Relaxed structures: In0.9375Ga0.0625As/In0.8125Al0.1875As0.6875Sb0.3125 on In0.75Al0.25As(001)

Each layer is strained to the substrate's lattice, and an alloy is one quasirandom cell.

Bulk In0.8125Al0.1875As0.6875Sb0.3125, strained in its (001) plane (3 Al, 11 As, 13 In and 5 Sb atoms), relaxed in r2SCAN+rVV10:
32
Lattice="8.4584 0 0 0 8.4584 0 0 0 12.6271" pbc="T T T"
Al 4.382 4.169 0.805
In 4.261 0.045 0.872
In 8.304 4.283 0.898
In 8.433 8.411 0.983
Sb 2.214 4.221 2.317
As 2.142 0.003 2.444
As 6.211 4.327 2.451
As 6.317 8.365 2.536
In 6.323 2.145 3.931
Al 6.31 6.321 3.934
In 2.133 6.39 4.029
In 2.115 2.063 4.054
As 4.359 6.326 5.431
As 8.323 6.317 5.409
As 4.271 2.126 5.54
As 8.401 2.13 5.523
In 4.353 8.421 6.984
In 8.323 8.43 7.006
In 8.417 4.248 7.078
In 4.268 4.262 7.061
Sb 2.133 0.025 8.603
As 2.129 4.212 8.577
As 6.328 4.303 8.695
As 6.313 8.385 8.697
Al 6.314 6.35 10.067
In 6.269 2.11 10.19
In 2.137 6.242 10.2
In 2.246 2.225 10.305
Sb 8.329 6.368 11.741
Sb 4.359 6.265 11.831
Sb 8.441 2.101 11.881
As 4.31 2.202 11.959

A superlattice of the two layers (5 Al, 42 As, 1 Ga, 42 In and 6 Sb atoms), relaxed in r2SCAN:
96
Lattice="8.4584 0 0 0 8.4584 0 0 0 37.3744" pbc="T T T"
In 4.238 4.243 0.716
In 8.438 4.256 0.683
In 4.256 8.439 0.745
In 8.418 8.423 0.681
As 2.1 4.237 2.246
As 2.091 8.445 2.24
As 6.348 4.227 2.272
As 6.356 8.454 2.299
In 2.103 2.11 3.817
In 6.35 2.119 3.832
In 2.106 6.343 3.812
In 6.345 6.333 3.829
As 4.235 2.114 5.387
As 8.448 2.115 5.402
As 0 6.34 5.372
As 4.223 6.34 5.364
In 4.249 4.244 6.939
In 8.437 4.246 6.944
In 4.25 8.44 6.935
In 8.436 8.438 6.94
As 2.115 0 8.453
As 2.114 4.227 8.456
As 6.344 4.324 8.548
As 6.343 8.361 8.543
In 2.111 2.114 9.997
In 6.349 2.111 10.003
In 2.113 6.343 9.995
Ga 6.347 6.345 9.998
As 4.326 6.342 11.443
As 4.227 2.117 11.534
As 8.365 6.35 11.458
As 0.005 2.108 11.554
In 4.253 4.251 13.05
In 4.237 8.437 13.039
In 8.442 4.253 13.059
In 8.455 8.434 13.083
As 2.124 4.242 14.596
As 6.343 4.233 14.627
As 2.141 8.449 14.63
As 6.323 8.458 14.612
In 2.144 2.134 16.187
In 6.33 2.105 16.162
In 2.149 6.329 16.184
In 6.323 6.356 16.164
As 8.442 2.086 17.702
As 8.454 6.377 17.674
As 4.266 2.195 17.797
As 4.25 6.271 17.78
Al 4.341 4.248 19.183
In 8.359 4.247 19.18
In 4.249 8.449 19.293
In 8.445 8.444 19.289
Sb 2.201 4.214 20.712
As 6.25 4.343 20.75
As 2.112 0.01 20.826
As 6.35 8.363 20.884
In 6.327 2.162 22.261
Al 6.334 6.316 22.281
In 2.116 2.059 22.443
In 2.109 6.394 22.404
As 4.364 6.326 23.774
As 8.314 6.318 23.798
As 4.288 2.13 23.901
As 8.387 2.134 23.891
In 4.354 8.418 25.346
In 4.273 4.268 25.426
In 8.318 8.437 25.386
In 8.413 4.245 25.459
Sb 2.136 0.026 26.984
As 2.134 4.213 26.953
As 6.325 4.302 27.076
As 6.306 8.385 27.076
Al 6.313 6.35 28.448
In 6.271 2.109 28.577
In 2.136 6.239 28.587
In 2.247 2.232 28.693
Sb 8.322 6.363 30.131
Sb 4.364 6.257 30.22
Sb 8.438 2.106 30.28
As 4.313 2.206 30.35
Al 4.393 4.168 31.835
In 4.26 0.044 31.884
In 8.279 4.287 31.937
In 8.427 8.406 32.005
Sb 2.214 4.231 33.324
As 6.198 4.317 33.524
As 2.144 8.452 33.452
As 6.307 8.361 33.563
In 2.116 2.064 35.043
In 6.314 2.115 35.004
Al 6.292 6.339 34.995
In 2.15 6.389 35.051
As 8.339 6.337 36.425
As 8.436 2.112 36.547
As 4.339 6.356 36.517
As 4.226 2.098 36.589
